Relaxed crystal structures

CsTi3GeBi4 (P6/mmm), relaxed in r2SCAN:
{"group": "P6/mmm", "cell": {"a": 5.605, "c": 10.1}, "sites": [["Cs", "1a", 0, 0, 0], ["Ti", "3g", 0.5, 0, 0.5], ["Ge", "1b", 0, 0, 0.5], ["Bi", "4h", "1/3", "2/3", 0.2533]]}

CsTi4Ge4Te4 (Cmmm), relaxed in r2SCAN:
{"group": "Cmmm", "cell": {"a": 5.167, "b": 25.285, "c": 5.168}, "sites": [["Cs", "2a", 0, 0, 0], ["Ti", "4i", 0, 0.1711, 0], ["Ti", "4j", 0, 0.3297, 0.5], ["Ge", "8m", 0.25, 0.25, 0.2502], ["Te", "4i", 0, 0.3808, 0], ["Te", "4j", 0, 0.1191, 0.5]]}

BaTi2Ge2Te3 (Cmcm), relaxed in r2SCAN:
{"group": "Cmcm", "cell": {"a": 5.098, "b": 33.07, "c": 5.099}, "sites": [["Ba", "4c", 0, 0.8038, 0.25], ["Ti", "4c", 0, 0.9381, 0.25], ["Ti", "4c", 0, 0.5614, 0.25], ["Ge", "8e", 0.2499, 0, 0], ["Te", "4c", 0, 0.1007, 0.25], ["Te", "4c", 0, 0.3993, 0.25], ["Te", "4c", 0, 0.7001, 0.25]]}

CsTi6Ge6Te6 (Fmmm), relaxed in r2SCAN:
{"group": "Fmmm", "cell": {"a": 5.158, "b": 25.569, "c": 15.428}, "sites": [["Cs", "4a", 0, 0, 0], ["Ti", "8h", 0, 0.1715, 0], ["Ti", "16m", 0, 0.1709, 0.3332], ["Ge", "8f", 0.25, 0.25, 0.25], ["Ge", "16j", 0.25, 0.25, 0.0833], ["Te", "8h", 0, 0.3797, 0], ["Te", "16m", 0, 0.1203, 0.1665]]}

RbTi4Ge4Te4 (Cmmm), relaxed in r2SCAN:
{"group": "Cmmm", "cell": {"a": 5.16, "b": 24.538, "c": 5.16}, "sites": [["Rb", "2a", 0, 0, 0], ["Ti", "4i", 0, 0.1685, 0], ["Ti", "4j", 0, 0.3322, 0.5], ["Ge", "8m", 0.25, 0.25, 0.2502], ["Te", "4i", 0, 0.3852, 0], ["Te", "4j", 0, 0.1147, 0.5]]}

CsTi6Ge4Si2Te6 (Fmmm), relaxed in r2SCAN:
{"group": "Fmmm", "cell": {"a": 5.115, "b": 25.593, "c": 15.308}, "sites": [["Cs", "4a", 0, 0, 0], ["Ti", "8h", 0, 0.1716, 0], ["Ti", "16m", 0, 0.1718, 0.331], ["Si", "8f", 0.25, 0.25, 0.25], ["Ge", "16j", 0.25, 0.25, 0.0852], ["Te", "8h", 0, 0.3792, 0], ["Te", "16m", 0, 0.1204, 0.166]]}

CsTi6Ge2Si4Te6 (Fmmm), relaxed in r2SCAN:
{"group": "Fmmm", "cell": {"a": 5.073, "b": 25.569, "c": 15.186}, "sites": [["Cs", "4a", 0, 0, 0], ["Ti", "8h", 0, 0.1729, 0], ["Ti", "16m", 0, 0.1718, 0.3352], ["Ge", "8f", 0.25, 0.25, 0.25], ["Si", "16j", 0.25, 0.25, 0.0814], ["Te", "8h", 0, 0.3799, 0], ["Te", "16m", 0, 0.1206, 0.1669]]}

CsTi4Ge2Si2Te4 (Cmm2), relaxed in r2SCAN:
{"group": "Cmm2", "cell": {"a": 5.102, "b": 25.349, "c": 5.099}, "sites": [["Cs", "2a", 0, 0, 0], ["Ti", "4e", 0, 0.1718, 0.0033], ["Ti", "4e", 0, 0.3288, 0.4898], ["Si", "4c", 0.25, 0.25, 0.2466], ["Ge", "4c", 0.25, 0.25, 0.7463], ["Te", "4e", 0, 0.3807, -0.0065], ["Te", "4e", 0, 0.1192, 0.4992]]}

CsTi4Ge2Si2Te4 (Cmmm), relaxed in r2SCAN:
{"group": "Cmmm", "cell": {"a": 5.098, "b": 25.343, "c": 10.209}, "sites": [["Cs", "2a", 0, 0, 0], ["Cs", "2d", 0, 0, 0.5], ["Ti", "4i", 0, 0.1725, 0], ["Ti", "4j", 0, 0.1712, 0.5], ["Ti", "8n", 0, 0.3288, 0.2461], ["Si", "8m", 0.25, 0.25, 0.1215], ["Ge", "8m", 0.25, 0.25, 0.3712], ["Te", "4i", 0, 0.381, 0], ["Te", "4j", 0, 0.3804, 0.5], ["Te", "8n", 0, 0.1192, 0.2499]]}

CsTi4Ge2Si2Te4 (C222), relaxed in r2SCAN:
{"group": "C222", "cell": {"a": 5.103, "b": 25.311, "c": 5.103}, "sites": [["Cs", "2a", 0, 0, 0], ["Ti", "4g", 0, 0.1718, 0], ["Ti", "4h", 0, 0.3288, 0.5], ["Si", "4k", 0.25, 0.25, 0.2501], ["Ge", "4k", 0.25, 0.25, 0.7497], ["Te", "4g", 0, 0.3806, 0], ["Te", "4h", 0, 0.1193, 0.5]]}
